Relaxed point defects in Ag2In2Se3S (C2)

Each is one defect in a periodic cell, named by the atoms that it adds and removes. Nearby atoms may have rearranged, and its site needn't be the most stable one. Unless it was free, the lattice is the bulk crystal's, which may come from another functional.

One S vacancy (Ag12In12S5Se18, charge +2), loosely relaxed in r2SCAN:
47
Lattice="-3.7974 9.1833 -5.4062 3.7974 9.1833 5.4062 5.5617 0 -10.7365" pbc="T T T"
Se 3.233 7.391 -12.056
Se 3.108 13.625 -12.096
Ag 1.259 8.574 -11.026
Se 5.468 4.635 -10.701
Ag 3.649 12.214 -9.805
Ag 3.407 6.136 -9.616
Se 1.551 10.651 -9.45
In 6.204 9.205 -8.757
In 6.19 15.251 -8.727
S 4.176 7.909 -8.054
S 4.175 13.936 -8.054
In 2.147 9.203 -7.353
In 2.159 15.252 -7.383
In 1.389 3.422 -7.065
Se 0.314 7.456 -6.728
Se 6.797 10.653 -6.659
Se 0.229 13.648 -6.696
Ag -1.674 9.091 -6.608
Ag 4.941 6.136 -6.488
Ag 4.701 12.216 -6.3
Se 2.881 4.632 -5.406
Se 2.648 16.872 -5.394
Se 2.694 10.769 -5.336
Ag 7.095 8.578 -5.082
Ag 0.844 6.055 -4.388
Ag 0.556 12.211 -4.394
Se -1.308 10.39 -4.168
Se 5.119 7.395 -4.054
Se 5.239 13.63 -4.012
In 3.395 3.051 -3.385
In 3.339 9.171 -3.408
In 3.318 15.324 -3.439
S 1.394 1.746 -2.683
S 1.394 7.798 -2.686
S 1.393 13.877 -2.686
In -0.608 3.053 -1.985
In -0.553 9.17 -1.967
In -0.533 15.32 -1.936
Se 4.094 10.389 -1.205
Ag 1.948 6.055 -0.985
Ag 2.23 12.212 -0.976
Se 0.093 10.768 -0.038
Se 0.141 16.869 0.019
Ag 4.462 9.098 1.234
Se 2.562 13.649 1.324
Se 2.476 7.458 1.354
In 1.389 3.413 1.695

One S vacancy (Ag12In12S5Se18, charge -2), loosely relaxed in r2SCAN:
47
Lattice="-3.7974 9.1833 -5.4062 3.7974 9.1833 5.4062 5.5617 0 -10.7365" pbc="T T T"
Ag 0.928 9.781 -12.186
Se 3.003 13.653 -12.164
Se 2.926 7.669 -12.055
Se 5.52 10.589 -10.674
Se 5.427 16.868 -10.625
Se 5.62 4.317 -10.513
Ag 3.618 6.033 -9.976
Ag 3.541 12.287 -9.934
Se 1.498 10.597 -9.543
In 6.153 15.301 -8.668
In 6.164 9.108 -8.619
In 6.073 2.398 -8.477
S 4.175 7.684 -8.055
S 4.175 13.87 -8.056
In 2.277 2.397 -7.629
In 2.185 9.107 -7.488
In 2.197 15.301 -7.443
Se 0.187 7.596 -6.77
Se 0.239 13.7 -6.801
Se 6.851 10.6 -6.564
Ag 4.807 12.292 -6.175
Ag 4.729 6.033 -6.132
Ag -1.886 9.205 -6.137
Se 2.731 4.313 -5.595
Se 2.921 16.869 -5.485
Se 2.83 10.591 -5.435
Ag 0.888 6.017 -4.685
Ag 0.97 12.348 -4.572
Se 5.424 7.67 -4.055
Se -0.922 10.594 -4.047
Ag 7.425 9.785 -3.919
Se 5.346 13.653 -3.943
In 3.345 3.029 -3.449
In 3.43 15.281 -3.432
In 3.305 9.046 -3.347
S 1.393 1.62 -2.686
S 1.395 7.55 -2.688
S 1.395 13.988 -2.686
In -0.515 9.044 -2.025
In -0.558 3.032 -1.921
In -0.641 15.28 -1.942
Se 3.708 10.595 -1.324
Ag 1.816 12.351 -0.799
Ag 1.902 6.018 -0.692
Ag 4.669 9.206 0.766
Se 2.599 7.596 1.397
Se 2.549 13.7 1.428

One S vacancy (Ag12In12S5Se18, charge -1, atomic moments summing to 0.7 μB), loosely relaxed in r2SCAN:
47
Lattice="-3.7974 9.1833 -5.4062 3.7974 9.1833 5.4062 5.5617 0 -10.7365" pbc="T T T"
Ag 0.881 9.759 -12.176
Se 2.952 13.609 -12.173
Se 2.873 7.711 -12.074
Se 5.569 10.611 -10.691
Se 5.415 16.832 -10.662
Se 5.589 4.357 -10.554
Ag 3.599 6.081 -9.981
Ag 3.56 12.275 -9.937
Se 1.501 10.598 -9.541
In 6.142 15.295 -8.68
In 5.98 2.501 -8.564
In 6.168 9.111 -8.626
S 4.175 7.703 -8.054
S 4.175 13.856 -8.055
In 2.368 2.505 -7.547
In 2.181 9.111 -7.483
In 2.207 15.293 -7.429
Se 0.202 7.573 -6.765
Se 0.235 13.708 -6.788
Se 6.848 10.597 -6.567
Ag -1.877 9.156 -6.189
Ag 4.79 12.276 -6.173
Ag 4.755 6.081 -6.128
Se 2.761 4.359 -5.555
Se 2.782 10.611 -5.418
Se 2.934 16.832 -5.448
Ag 0.878 6.04 -4.646
Ag 0.87 12.3 -4.551
Se 5.477 7.711 -4.033
Se -1.079 10.587 -4.047
Ag 7.467 9.76 -3.931
Se 5.397 13.611 -3.937
In 3.356 3.02 -3.423
In 3.33 9.064 -3.357
In 3.44 15.229 -3.403
S 1.393 1.619 -2.687
S 1.394 7.606 -2.686
S 1.394 13.936 -2.686
In -0.543 9.064 -2.014
In -0.653 15.227 -1.97
In -0.57 3.02 -1.949
Se 3.867 10.587 -1.324
Ag 1.92 12.301 -0.821
Ag 1.909 6.041 -0.726
Ag 4.665 9.154 0.817
Se 2.585 7.573 1.393
Se 2.552 13.708 1.417

One Se vacancy (Ag12In12S6Se17, charge +2), loosely relaxed in r2SCAN:
47
Lattice="-3.7974 9.1833 -5.4062 3.7974 9.1833 5.4062 5.5617 0 -10.7365" pbc="T T T"
Se 2.852 7.595 -12.096
Se 3.154 13.55 -12.014
Ag 0.844 9.328 -11.594
Ag 3.602 6.117 -9.927
Ag 3.631 12.088 -9.736
Se 1.52 10.609 -9.374
In 6.161 15.234 -8.76
In 5.539 3.616 -8.558
In 6.182 9.156 -8.541
S 4.107 1.694 -8.088
S 4.16 13.89 -8.088
S 4.197 7.712 -8.046
In 2.177 9.056 -7.399
In 2.183 15.268 -7.426
In 2.039 2.953 -7.338
Ag -1.947 8.859 -6.84
Se 0.231 7.502 -6.696
Se 6.747 10.69 -6.555
Ag 4.895 6.012 -6.3
Ag 4.644 12.316 -6.209
Se 2.85 4.511 -5.419
Se 2.798 10.579 -5.381
Se 2.813 16.768 -5.385
Ag 1.318 12.564 -4.761
Ag 0.756 5.885 -4.623
Ag 7.374 9.157 -4.458
Se 5.347 7.53 -4.081
Se 5.371 13.65 -4.003
In 3.426 15.24 -3.362
In 3.39 3.046 -3.337
In 3.428 9.101 -3.341
S 1.359 7.692 -2.936
S 1.375 1.731 -2.673
S 1.426 13.862 -2.679
In -0.667 2.99 -2.024
In -0.562 15.24 -2.024
In -0.349 8.538 -1.444
Se 3.946 4.605 -1.328
Se 3.982 10.497 -1.231
Ag 2.019 6.416 -0.908
Ag 1.981 12.171 -0.922
Se 0.093 4.653 -0.127
Se 0.052 10.568 0.047
Se 0.015 16.81 -0.014
Ag 4.696 9.118 1.034
Se 2.479 13.601 1.317
Se 2.554 7.59 1.404

One Se vacancy (Ag12In12S6Se17, charge -2), loosely relaxed in r2SCAN:
47
Lattice="-3.7974 9.1833 -5.4062 3.7974 9.1833 5.4062 5.5617 0 -10.7365" pbc="T T T"
Se 3.169 7.864 -12.384
Se 3.008 13.498 -12.373
Ag 1.004 9.187 -11.602
Se 5.364 4.604 -10.785
Se 5.449 10.532 -10.788
Ag 3.556 6.484 -10.158
Ag 3.679 12.4 -10.022
Se 1.611 10.664 -9.404
Se 1.575 4.677 -9.325
In 6.273 2.585 -9.177
In 6.12 9.125 -8.746
In 6.173 15.317 -8.724
S 4.084 1.584 -8.075
S 4.159 7.685 -7.991
S 4.23 13.856 -8.015
In 2.188 2.987 -7.395
In 2.191 9.106 -7.373
In 2.181 15.139 -7.301
Se 0.028 7.775 -6.694
Se 6.8 10.628 -6.7
Se 0.271 13.482 -6.548
Ag 4.833 5.919 -6.251
Ag 4.805 12.286 -6.031
Ag -1.833 9.864 -5.379
Se 2.753 4.476 -5.306
Se 2.789 10.6 -5.302
Se 2.795 16.755 -5.342
Ag 0.813 6.251 -4.631
Ag 7.418 9.102 -4.531
Ag 0.378 11.6 -4.299
Se 5.412 7.409 -3.998
In 3.36 2.937 -3.272
In 3.454 8.999 -3.317
In 3.27 15.25 -3.231
S 1.308 13.747 -2.799
S 1.566 7.584 -2.613
In -0.296 9.454 -2.622
S 1.407 1.57 -2.509
In -0.604 3.055 -2.066
In -0.633 15.171 -2.046
Se 3.957 10.648 -1.333
Ag 1.788 12.205 -0.789
Ag 1.969 5.945 -0.728
Se 0.114 16.777 -0.091
Ag 4.627 9.275 0.892
Se 2.573 13.721 1.281
Se 2.581 7.584 1.363

One Se vacancy (Ag12In12S6Se17, charge -1, atomic moments summing to 0.7 μB), loosely relaxed in r2SCAN:
47
Lattice="-3.7974 9.1833 -5.4062 3.7974 9.1833 5.4062 5.5617 0 -10.7365" pbc="T T T"
Se 3.034 13.532 -12.358
Se 3.058 7.578 -12.184
Ag 1 9.16 -11.655
Se 5.409 10.514 -10.927
Se 5.463 4.496 -10.737
Ag 3.621 12.306 -10.065
Ag 3.588 6.2 -9.936
Se 1.574 10.631 -9.41
In 6.405 2.598 -9.065
In 6.069 9.144 -8.828
In 6.13 15.195 -8.693
S 4.194 1.587 -8.098
S 4.131 13.799 -8.066
S 4.151 7.715 -7.983
In 2.229 2.935 -7.416
In 2.149 9.095 -7.382
In 2.192 15.236 -7.376
Se 6.76 10.614 -6.757
Se 0.029 7.772 -6.631
Ag 4.85 5.948 -6.247
Ag 4.777 12.282 -6.122
Se 2.784 4.431 -5.339
Se 2.813 10.579 -5.324
Se 2.778 16.761 -5.334
Ag -1.798 9.737 -5.247
Ag 1.174 12.479 -4.697
Ag 0.834 6.112 -4.623
Ag 7.399 9.163 -4.547
Se 5.368 7.499 -4.045
Se 5.316 13.769 -3.923
In 3.346 2.91 -3.281
In 3.383 9.018 -3.285
In 3.328 15.316 -3.214
S 1.399 7.677 -2.72
In -0.692 9.259 -2.604
S 1.382 13.841 -2.621
S 1.446 1.531 -2.385
In -0.602 3.001 -2.049
In -0.64 15.246 -2.034
Se 3.927 4.561 -1.323
Se 4.025 10.59 -1.296
Ag 1.788 6.157 -0.769
Ag 1.866 12.091 -0.792
Se 0.08 16.758 0
Ag 4.657 9.269 1.017
Se 2.563 13.649 1.303
Se 2.575 7.62 1.352

One In vacancy (Ag12In11S6Se18, charge -3), relaxed in r2SCAN:
47
Lattice="-3.7974 9.1833 -5.4062 3.7974 9.1833 5.4062 5.5617 0 -10.7365" pbc="T T T"
Se 2.999 13.535 -12.371
Se 3.024 7.55 -12.067
Ag 0.939 9.231 -11.752
Se 5.476 10.607 -10.747
Se 5.693 4.276 -10.537
Ag 3.53 12.447 -10.069
Ag 3.843 6.003 -9.994
Se 1.593 4.538 -9.37
Se 1.571 10.652 -9.44
In 6.173 9.124 -8.735
In 6.152 15.293 -8.712
S 4.244 1.722 -8.077
S 4.184 7.722 -8.058
S 4.181 13.863 -8.051
In 2.265 2.884 -7.41
In 2.221 9.132 -7.424
In 2.178 15.228 -7.395
Se 0.212 7.606 -6.738
Se 6.845 10.607 -6.703
Se 0.21 13.693 -6.695
Ag 4.946 5.988 -6.286
Ag 4.835 12.258 -6.173
Ag -1.714 9.35 -6.091
Se 2.771 4.517 -5.382
Se 2.794 10.651 -5.366
Se 2.814 16.758 -5.373
Ag 0.781 6.107 -4.533
Ag 0.659 12.101 -4.453
Ag 7.386 9.224 -4.353
Se 5.328 7.523 -4.044
Se -1.462 10.746 -3.923
In 3.377 3.015 -3.341
In 3.376 9.098 -3.34
In 3.376 15.215 -3.327
S 1.394 1.637 -2.695
S 1.407 7.715 -2.664
S 1.365 13.894 -2.713
In -0.618 9.167 -2.18
In -0.542 3.111 -1.914
In -0.712 15.19 -1.948
Se 3.951 10.64 -1.323
Ag 1.852 12.231 -0.865
Ag 1.732 6.032 -0.791
Se 0.019 16.807 -0.011
Ag 4.616 9.185 0.874
Se 2.585 7.558 1.362
Se 2.522 13.668 1.354

One In vacancy (Ag12In11S6Se18, charge -2, atomic moments summing to 0.7 μB), loosely relaxed in r2SCAN:
47
Lattice="-3.7974 9.1833 -5.4062 3.7974 9.1833 5.4062 5.5617 0 -10.7365" pbc="T T T"
Se 2.982 13.49 -12.394
Se 3.024 7.562 -12.082
Ag 0.949 9.232 -11.725
Se 5.544 16.784 -10.759
Se 5.484 10.64 -10.735
Se 5.694 4.268 -10.521
Ag 3.532 12.453 -10.072
Ag 3.855 6.019 -10.003
Se 1.609 4.568 -9.375
Se 1.578 10.648 -9.432
In 6.169 9.132 -8.728
In 6.149 15.28 -8.719
S 4.268 1.695 -8.086
S 4.167 13.866 -8.052
S 4.199 7.701 -8.045
In 2.286 2.889 -7.444
In 2.231 9.122 -7.42
In 2.167 15.234 -7.39
Se 0.22 7.607 -6.696
Se 6.826 10.614 -6.687
Se 0.169 13.713 -6.7
Ag 4.927 5.956 -6.258
Ag 4.824 12.276 -6.159
Ag -1.777 9.292 -6.12
Se 2.787 4.495 -5.387
Se 2.8 10.66 -5.368
Se 2.805 16.769 -5.369
Ag 0.824 6.086 -4.511
Ag 0.733 12.144 -4.482
Ag 7.368 9.217 -4.356
Se 5.319 7.523 -4.052
Se -1.383 10.764 -3.987
In 3.373 2.991 -3.33
In 3.38 9.115 -3.332
In 3.376 15.239 -3.316
S 1.377 1.626 -2.683
S 1.388 7.747 -2.667
S 1.373 13.892 -2.707
In -0.63 9.199 -2.137
In -0.725 15.165 -1.976
In -0.559 3.102 -1.908
Se 3.975 10.651 -1.319
Ag 1.883 12.236 -0.862
Ag 1.693 6.04 -0.821
Ag 4.597 9.176 0.875
Se 2.56 7.548 1.349
Se 2.54 13.672 1.362

One interstitial S atom (Ag12In12S7Se18, charge -2), loosely relaxed in r2SCAN:
49
Lattice="-3.7974 9.1833 -5.4062 3.7974 9.1833 5.4062 5.5617 0 -10.7365" pbc="T T T"
Se 2.985 7.672 -12.183
Ag 0.701 9.016 -11.609
Se 5.296 10.717 -10.724
Se 5.475 16.841 -10.746
Ag 3.837 6.279 -10.089
Ag 3.35 12.406 -9.835
Se 2.057 4.48 -9.508
Se 1.426 10.603 -9.486
In 6.229 2.992 -8.827
In 6.082 9.256 -8.726
In 6.109 15.284 -8.747
S 4.34 1.575 -8.129
S 4.141 7.82 -8.121
S 4.09 14.01 -8.057
In 2.075 9.078 -7.455
In 2.164 2.756 -7.431
In 2.162 15.619 -7.426
Se 0.234 7.351 -6.826
Se 0.314 13.808 -6.819
Se 6.607 4.518 -6.739
Se 6.754 10.734 -6.702
Ag 4.465 6.04 -6.355
Ag -1.771 8.981 -6.387
Ag 4.689 12.415 -6.153
Se 2.736 10.665 -5.512
Se 2.591 4.431 -5.421
Se 2.952 16.302 -5.024
Ag 0.828 12.362 -4.584
Ag 0.824 6.292 -4.451
Ag 7.232 9.193 -4.487
Se 5.203 7.522 -4.286
Se -1.176 10.614 -4.221
In 3.36 3.079 -3.364
In 3.524 9.437 -3.271
In 3.503 14.498 -3.208
S 1.486 7.986 -2.705
S 1.412 1.68 -2.61
S 1.006 13.958 -2.634
S 3.438 12.002 -2.337
In -0.593 9.22 -2.114
In -0.595 3.056 -2.035
In -0.865 15.372 -2.016
Se 5.234 9.453 -1.288
Ag 2.132 6.281 -0.979
Ag 1.648 12.297 -0.7
Se 0.203 4.595 -0.1
Se 2.46 7.699 1.322
Ag 4.829 8.887 1.294
Se 2.57 13.775 1.358

One interstitial S atom (Ag12In12S7Se18, charge -1, atomic moments summing to 0.7 μB), loosely relaxed in r2SCAN:
49
Lattice="-3.7974 9.1833 -5.4062 3.7974 9.1833 5.4062 5.5617 0 -10.7365" pbc="T T T"
Se 2.942 7.712 -12.187
Se 2.954 13.695 -12.135
Ag 0.687 9.164 -11.783
Se 5.504 16.829 -10.753
Se 5.354 10.672 -10.698
Ag 3.635 6.269 -10.068
Ag 3.385 12.308 -9.858
Se 1.426 10.576 -9.55
Se 1.754 4.544 -9.507
In 6.24 3.05 -8.83
In 6.117 9.173 -8.726
In 6.139 15.3 -8.74
S 4.259 1.735 -8.2
S 4.152 7.766 -8.118
S 4.182 13.896 -8.089
In 2.135 9.115 -7.502
In 2.197 15.312 -7.483
In 2.09 2.906 -7.45
Se 0.231 7.487 -6.778
Se 0.288 13.679 -6.798
Se 6.786 10.656 -6.696
Ag 4.635 6.053 -6.34
Ag -1.802 9.077 -6.316
Ag 4.71 12.287 -6.195
Se 2.788 10.589 -5.511
Se 2.66 4.51 -5.442
Se 2.825 16.545 -5.273
Ag 0.931 12.278 -4.559
Ag 0.862 6.259 -4.463
Ag 7.286 9.177 -4.439
Se 5.267 7.504 -4.167
Se -1.158 10.66 -4.17
Se -1.202 4.608 -4.027
In 3.36 3.042 -3.427
In 3.505 9.295 -3.252
In 3.421 14.976 -3.299
S 1.466 7.907 -2.671
S 1.228 13.93 -2.661
S 1.411 1.739 -2.555
S 3.333 11.625 -2.269
In -0.581 9.211 -2.092
In -0.63 3.065 -2.006
In -0.701 15.331 -2.039
Se 5.215 9.702 -1.117
Ag 2.069 6.117 -1.021
Ag 1.706 12.309 -0.604
Se 0.061 4.643 -0.066
Se 2.464 7.57 1.286
Ag 4.57 9.052 1.378

One interstitial Se atom (Ag12In12S6Se19, charge -2), loosely relaxed in r2SCAN:
49
Lattice="-3.7974 9.1833 -5.4062 3.7974 9.1833 5.4062 5.5617 0 -10.7365" pbc="T T T"
Se 3.026 7.659 -12.185
Ag 0.78 8.987 -11.513
Se 5.481 16.843 -10.761
Se 5.209 10.687 -10.716
Ag 3.859 6.251 -10.102
Ag 3.357 12.492 -9.799
Se 2.092 4.447 -9.498
Se 1.441 10.66 -9.473
In 6.224 2.948 -8.813
In 6.08 9.263 -8.728
In 6.09 15.302 -8.741
S 4.134 7.822 -8.152
S 4.356 1.471 -8.107
S 4.047 14.101 -8.03
In 2.23 2.684 -7.454
In 2.084 9.093 -7.483
In 2.125 15.784 -7.412
Se 6.6 4.504 -6.753
Se 0.258 7.376 -6.785
Se 0.338 13.879 -6.817
Se 6.716 10.774 -6.715
Ag 4.42 5.989 -6.437
Ag -1.769 8.996 -6.38
Ag 4.651 12.475 -6.16
Se 2.718 10.687 -5.542
Se 2.602 4.38 -5.438
Se 3.035 16.29 -4.964
Ag 7.219 9.193 -4.55
Ag 0.827 12.405 -4.604
Ag 0.839 6.226 -4.463
Se 5.209 7.492 -4.41
Se -1.151 10.617 -4.226
In 3.514 9.337 -3.394
In 3.369 3.118 -3.325
In 3.569 14.514 -3.133
S 1.484 7.932 -2.726
S 1.008 13.997 -2.655
S 1.418 1.688 -2.625
Se 3.405 11.938 -2.216
In -0.565 9.206 -2.132
In -0.597 3.053 -2.039
In -0.885 15.377 -2.025
Se 5.156 9.279 -1.344
Ag 2.127 6.305 -0.921
Ag 1.402 12.436 -0.642
Se 0.224 4.56 -0.086
Se 2.494 7.749 1.339
Ag 4.954 8.853 1.31
Se 2.545 13.784 1.37

One interstitial Ag atom (Ag13In12S6Se18, charge +1), relaxed in r2SCAN:
49
Lattice="-3.7974 9.1833 -5.4062 3.7974 9.1833 5.4062 5.5617 0 -10.7365" pbc="T T T"
Se 2.982 7.563 -12.121
Se 2.988 13.642 -12.068
Ag 0.969 9.202 -11.663
Ag 3.771 6.215 -9.983
Ag 3.622 12.25 -9.848
Se 1.543 10.645 -9.472
Se 1.621 4.628 -9.376
In 6.189 2.989 -8.72
In 6.146 9.155 -8.714
In 6.151 15.217 -8.725
S 4.191 1.619 -8.099
S 4.179 7.747 -8.055
S 4.199 13.833 -7.994
In 2.15 9.076 -7.516
In 2.215 15.214 -7.392
In 2.292 3.008 -7.339
Se 0.213 7.583 -6.682
Se 6.762 10.624 -6.665
Se 0.24 13.677 -6.708
Ag -1.845 9.196 -6.282
Ag 4.756 6.095 -6.248
Ag 4.707 12.224 -6.101
Se 2.743 10.498 -5.387
Se 2.766 16.832 -5.416
Se 2.781 4.549 -5.333
Ag 0.77 6.097 -4.496
Ag 7.404 9.162 -4.51
Ag 0.772 12.233 -4.531
Se -1.23 10.595 -4.069
Se 5.403 7.492 -4.046
In 3.357 15.395 -3.354
In 3.382 3 -3.325
In 3.404 8.954 -3.348
Ag 3.355 12.204 -3.34
S 1.38 1.648 -2.69
S 1.375 7.701 -2.661
S 1.369 13.966 -2.7
In -0.634 2.983 -2.036
In -0.599 9.109 -2.031
In -0.688 15.271 -1.999
Se 4.085 10.534 -1.308
Ag 1.974 6.072 -0.851
Ag 1.97 12.212 -0.871
Se 0.014 4.487 -0.017
Se -0.009 10.651 -0.02
Se 0.012 16.763 -0.001
Ag 4.584 9.083 1.053
Se 2.504 7.539 1.344
Se 2.545 13.654 1.329

One interstitial In atom (Ag12In13S6Se18, charge +3), loosely relaxed in r2SCAN:
49
Lattice="-3.7974 9.1833 -5.4062 3.7974 9.1833 5.4062 5.5617 0 -10.7365" pbc="T T T"
Se 2.985 7.587 -12.108
Se 3.007 13.618 -12.094
Ag 0.963 9.198 -11.671
Se 5.482 10.646 -10.729
Ag 3.66 6.144 -10.017
Ag 3.635 12.339 -9.815
Se 1.541 10.728 -9.537
In 6.187 2.973 -8.75
In 6.34 9.189 -8.787
In 6.203 15.237 -8.712
S 4.203 1.556 -8.144
S 4.152 7.864 -8.017
S 4.191 13.939 -8.007
In 2.14 2.658 -7.43
In 2.395 6.081 -7.421
In 2.259 9.478 -7.428
In 2.173 15.28 -7.45
Se 0.333 7.606 -6.854
Se 6.845 10.587 -6.673
Se 0.214 13.765 -6.673
Ag 4.778 12.142 -6.422
Ag -1.988 9.292 -6.218
Ag 4.819 5.988 -6.09
Se 2.749 16.861 -5.452
Se 2.641 4.366 -5.426
Se 2.798 10.797 -5.3
Ag 0.624 6.115 -4.476
Ag 7.447 9.084 -4.535
Ag 0.754 12.316 -4.493
Se 5.334 7.581 -4.074
Se -1.196 10.617 -4.08
Se 5.3 13.691 -3.945
In 3.112 15.271 -3.501
In 3.333 9.076 -3.396
In 3.434 2.988 -3.173
S 1.349 7.74 -2.755
S 1.404 1.65 -2.72
S 1.335 13.854 -2.626
In -0.592 3.029 -2.018
In -0.602 9.123 -2.037
In -0.657 15.25 -2.015
Se 3.897 10.509 -1.305
Ag 1.918 6.15 -0.932
Ag 1.897 12.164 -0.857
Se 0.03 4.535 0.001
Se 0.061 16.735 -0.022
Ag 4.563 9.17 0.928
Se 2.571 7.495 1.299
Se 2.514 13.601 1.314

One interstitial In atom (Ag12In13S6Se18, charge +1), loosely relaxed in r2SCAN:
49
Lattice="-3.7974 9.1833 -5.4062 3.7974 9.1833 5.4062 5.5617 0 -10.7365" pbc="T T T"
Se 3.001 13.54 -12.232
Se 2.971 7.576 -12.135
Ag 0.903 9.131 -11.72
Se 5.517 4.642 -10.796
In 5.423 0.618 -10.709
Se 5.474 10.7 -10.72
Se 4.914 16.39 -10.623
Ag 3.583 6.234 -9.865
Ag 3.473 12.306 -9.871
Se 1.509 10.595 -9.481
In 6.199 2.948 -8.924
In 6.164 9.139 -8.775
In 6.1 15.165 -8.665
S 4.194 7.809 -8.033
S 4.13 13.783 -7.966
S 4.117 1.833 -7.884
In 2.211 9.19 -7.401
In 2.141 15.172 -7.361
In 2.053 3.138 -7.313
Se 0.27 7.595 -6.689
Se 6.854 10.639 -6.743
Se 0.215 13.585 -6.683
Ag 4.817 5.991 -6.434
Ag -1.246 9.637 -6.422
Ag 4.861 12.255 -6.127
Se 2.897 10.656 -5.372
Se 2.717 16.806 -5.409
Se 2.751 4.676 -5.346
Ag 1.115 12.361 -4.467
Ag 0.745 6.164 -4.419
Se 5.14 7.389 -4.023
Se -0.926 10.76 -4.016
Se 5.354 13.775 -3.994
Ag 6.899 9.104 -3.52
In 3.422 3.066 -3.429
In 3.406 15.362 -3.374
In 3.325 9.123 -3.323
S 1.37 1.752 -2.779
S 1.358 7.774 -2.632
S 1.481 13.972 -2.614
In -0.651 15.15 -2.186
In -0.628 3.174 -2.118
In -0.605 9.154 -2.004
Se 4.005 10.612 -1.296
Ag 2.024 6.058 -0.934
Ag 1.913 12.145 -0.928
Ag 4.562 9.183 0.943
Se 2.499 13.722 1.216
Se 2.543 7.555 1.272

One interstitial In atom (Ag12In13S6Se18, charge +2, atomic moments summing to 0.7 μB), loosely relaxed in r2SCAN:
49
Lattice="-3.7974 9.1833 -5.4062 3.7974 9.1833 5.4062 5.5617 0 -10.7365" pbc="T T T"
Se 2.954 7.588 -12.077
Se 3.05 13.625 -12.123
Ag 0.881 9.172 -11.715
In 5.358 0.596 -10.731
Se 5.514 10.704 -10.708
Se 4.947 16.42 -10.59
Ag 3.6 6.242 -9.835
Ag 3.511 12.275 -9.817
Se 1.518 10.601 -9.493
Se 1.579 4.603 -9.416
In 6.231 3.122 -8.813
In 6.2 9.13 -8.759
In 6.126 15.177 -8.604
S 4.191 1.821 -7.992
S 4.216 7.829 -8.019
S 4.162 13.777 -7.941
In 2.094 3.125 -7.364
In 2.207 9.182 -7.42
In 2.144 15.143 -7.336
Se 0.236 7.609 -6.71
Se 6.922 10.683 -6.719
Se 0.189 13.58 -6.684
Ag -1.391 9.573 -6.465
Ag 4.801 6.025 -6.405
Ag 4.825 12.228 -6.088
Se 2.769 4.644 -5.379
Se 2.855 10.641 -5.365
Se 2.741 16.794 -5.411
Ag 0.787 6.176 -4.475
Ag 0.971 12.246 -4.492
Se 5.143 7.371 -3.996
Se -1.145 10.667 -4.035
Ag 6.906 9.067 -3.495
In 3.431 3.064 -3.434
In 3.393 15.331 -3.374
In 3.328 9.114 -3.319
S 1.351 1.749 -2.823
S 1.344 7.778 -2.655
S 1.455 13.904 -2.681
In -0.583 3.232 -2.167
In -0.595 15.185 -2.19
In -0.612 9.124 -1.956
Se 4.033 10.626 -1.322
Ag 2.018 6.081 -0.946
Ag 1.935 12.152 -0.933
Se -0.034 4.642 -0.055
Ag 4.584 9.178 0.878
Se 2.505 13.766 1.188
Se 2.566 7.558 1.266

S in place of one Ag atom (Ag11In12S7Se18, charge +1), loosely relaxed in r2SCAN:
48
Lattice="-3.7974 9.1833 -5.4062 3.7974 9.1833 5.4062 5.5617 0 -10.7365" pbc="T T T"
Se 2.984 13.731 -12.069
Se 2.962 7.493 -12.031
S 1.416 9.848 -11.837
Se 5.573 10.594 -10.71
Se 5.567 16.789 -10.683
Ag 3.764 12.322 -9.929
Ag 3.546 5.99 -9.837
Se 1.58 10.792 -9.483
In 6.342 3.128 -8.772
In 6.172 9.089 -8.671
In 6.123 15.202 -8.698
S 4.143 7.729 -8.103
S 4.265 1.765 -7.976
S 4.145 13.853 -8.013
In 2.127 9.046 -7.485
In 1.976 3 -7.286
In 2.16 15.244 -7.335
Se 0.173 7.521 -6.78
Se 0.222 13.601 -6.728
Se 6.814 10.569 -6.611
Ag -1.833 9.174 -6.311
Ag 4.738 6.177 -6.215
Ag 4.733 12.156 -6.247
Se 2.699 10.616 -5.463
Se 2.73 4.588 -5.394
Se 2.915 16.713 -5.359
Ag 0.705 6.149 -4.525
Ag 0.77 12.2 -4.476
Ag 7.397 9.193 -4.349
Se -1.254 10.545 -4.055
Se 5.345 7.555 -3.993
Se 5.302 13.564 -4
In 3.241 3.043 -3.379
In 3.33 9.104 -3.425
In 3.296 15.149 -3.372
S 1.341 1.591 -2.74
S 1.365 7.736 -2.696
S 1.336 13.806 -2.631
In -0.631 2.97 -2.033
In -0.637 9.073 -1.982
In -0.589 15.277 -1.984
Se 3.978 10.475 -1.282
Ag 2.048 6.113 -0.904
Ag 1.995 12.16 -0.85
Se 0.015 4.558 -0.055
Ag 4.709 8.99 0.893
Se 2.523 13.645 1.343
Se 2.554 7.522 1.356

Se in place of one Ag atom (Ag11In12S6Se19, charge +3), loosely relaxed in r2SCAN:
48
Lattice="-3.7974 9.1833 -5.4062 3.7974 9.1833 5.4062 5.5617 0 -10.7365" pbc="T T T"
Se 3.018 13.713 -12.07
Se 2.923 7.542 -11.987
Se 0.999 9.012 -11.543
Se 5.52 16.828 -10.721
Ag 3.629 12.27 -9.901
Ag 3.64 5.994 -9.767
Se 1.556 10.607 -9.497
In 6.045 15.177 -8.819
In 6.247 3.073 -8.721
In 6.247 9.106 -8.714
S 4.213 7.758 -8.111
S 4.212 1.678 -8.024
S 4.127 13.827 -8.004
In 2.124 15.225 -7.518
In 2.112 3.001 -7.369
In 2.228 9.034 -7.367
Se 0.186 7.588 -6.733
Se 6.832 10.577 -6.656
Se 0.284 13.566 -6.74
Ag 4.781 6.155 -6.272
Ag -1.877 9.19 -6.308
Ag 4.747 12.112 -6.262
Se 2.77 4.596 -5.427
Se 2.719 10.648 -5.398
Se 2.757 16.74 -5.34
Ag 0.806 6.184 -4.539
Ag 7.368 9.239 -4.374
Ag 0.768 12.202 -4.435
Se 5.313 7.605 -4.063
Se -1.275 10.574 -4.074
Se 5.352 13.606 -4.075
In 3.252 3.056 -3.424
In 3.319 9.133 -3.353
In 3.453 15.141 -3.251
S 1.361 1.632 -2.719
S 1.391 13.877 -2.691
S 1.339 7.742 -2.645
In -0.628 3.001 -2.019
In -0.528 9.251 -1.986
In -0.58 15.278 -2.02
Se 3.979 10.612 -1.302
Ag 2.08 6.028 -0.953
Ag 2.008 12.311 -0.818
Se 0.04 4.556 -0.025
Se 0.044 10.699 0.057
Ag 4.557 9.16 0.885
Se 2.596 7.491 1.278
Se 2.562 13.753 1.388
